Relaxed structures: In0.125Ga0.875As/AlAs0.75Sb0.25 on GaAs(001)

Each layer is strained to the substrate's lattice, and an alloy is one quasirandom cell.

A superlattice of the two layers (Al24As42Ga20In4Sb6), relaxed in r2SCAN:
96
Lattice="7.9917 0 0 0 7.9917 0 0 0 35.0231" pbc="T T T"
Ga 0.02 4.007 0.622
Ga 3.984 3.93 0.716
In 0.047 7.978 0.66
Ga 3.94 0.062 0.764
As 1.98 3.979 2.141
As 6.021 4.068 2.051
As 5.924 7.913 2.137
As 2.058 0.023 2.282
In 6.014 2.016 3.62
Ga 2.011 5.966 3.608
Ga 5.983 5.973 3.583
Ga 1.991 2.032 3.651
As 4.003 5.973 5.034
As 7.988 5.986 5.02
As 3.919 2.01 5.123
As 0.089 2.002 5.152
Ga 0.015 4.023 6.501
Ga 3.988 4.01 6.483
Ga 0.017 7.962 6.495
Ga 3.985 7.971 6.48
As 2.018 4.013 7.902
As 5.98 4 7.881
As 2.005 7.974 7.922
As 5.993 7.987 7.901
Ga 2.017 2.013 9.313
Ga 5.98 2.014 9.31
Ga 2.017 5.98 9.319
Ga 5.976 5.977 9.313
As 0.001 2.09 10.692
As 0.01 5.905 10.673
As 4.001 1.999 10.772
As 3.987 5.991 10.751
Ga 0.025 4.012 12.191
Ga 3.985 4.011 12.189
In 0.009 7.982 12.193
Ga 3.991 7.974 12.18
As 5.997 4.088 13.572
As 2.1 0.001 13.702
As 2.01 3.999 13.657
As 5.894 7.9 13.666
Ga 2.042 1.993 15.092
In 5.965 2.026 15.126
Ga 2.019 6.001 15.1
Ga 5.972 5.971 15.125
As 0.013 6.015 16.522
As 0.116 1.976 16.566
As 3.982 5.993 16.574
As 3.892 1.995 16.667
Al 0.105 3.991 17.907
Al 0.016 0.007 17.996
Al 3.885 4.017 18
Al 3.986 7.97 18.049
As 6.02 0.029 19.458
As 1.96 3.991 19.469
Sb 6.024 3.978 19.472
As 1.977 7.991 19.45
Al 1.909 5.997 20.842
Al 1.985 1.987 20.896
Al 6 1.903 21.046
Al 6.117 6.101 20.958
As 0.053 1.981 22.407
As 3.937 1.978 22.392
As 0.065 6.009 22.424
Sb 3.967 6.002 22.411
Al 0.112 0.005 23.849
Al 0.095 3.989 23.833
Al 3.874 0.099 23.935
Al 3.892 3.887 23.918
As 1.967 0.014 25.414
Sb 6.012 0.014 25.408
As 1.97 3.982 25.414
Sb 6.011 3.981 25.417
Al 1.975 1.982 26.848
Al 1.988 6.011 26.834
Al 5.991 5.998 27.049
Al 6.007 1.993 27.067
As 3.927 1.968 28.348
As 0.064 1.976 28.368
As 0.06 6.018 28.376
As 3.924 6.028 28.356
Al 0.111 3.979 29.739
Al 3.867 3.994 29.709
Al 0.028 0.022 29.83
Al 3.962 0.007 29.839
As 6.001 0.036 31.246
Sb 5.972 3.978 31.221
As 1.986 0.033 31.291
As 2.003 3.959 31.254
Al 1.927 5.976 32.612
Al 6.075 6.089 32.717
Al 5.967 1.923 32.821
Al 2.016 2.01 32.757
As 0.042 5.918 34.121
As 0.014 2.072 34.154
Sb 3.958 6.015 34.22
As 3.974 1.974 34.269
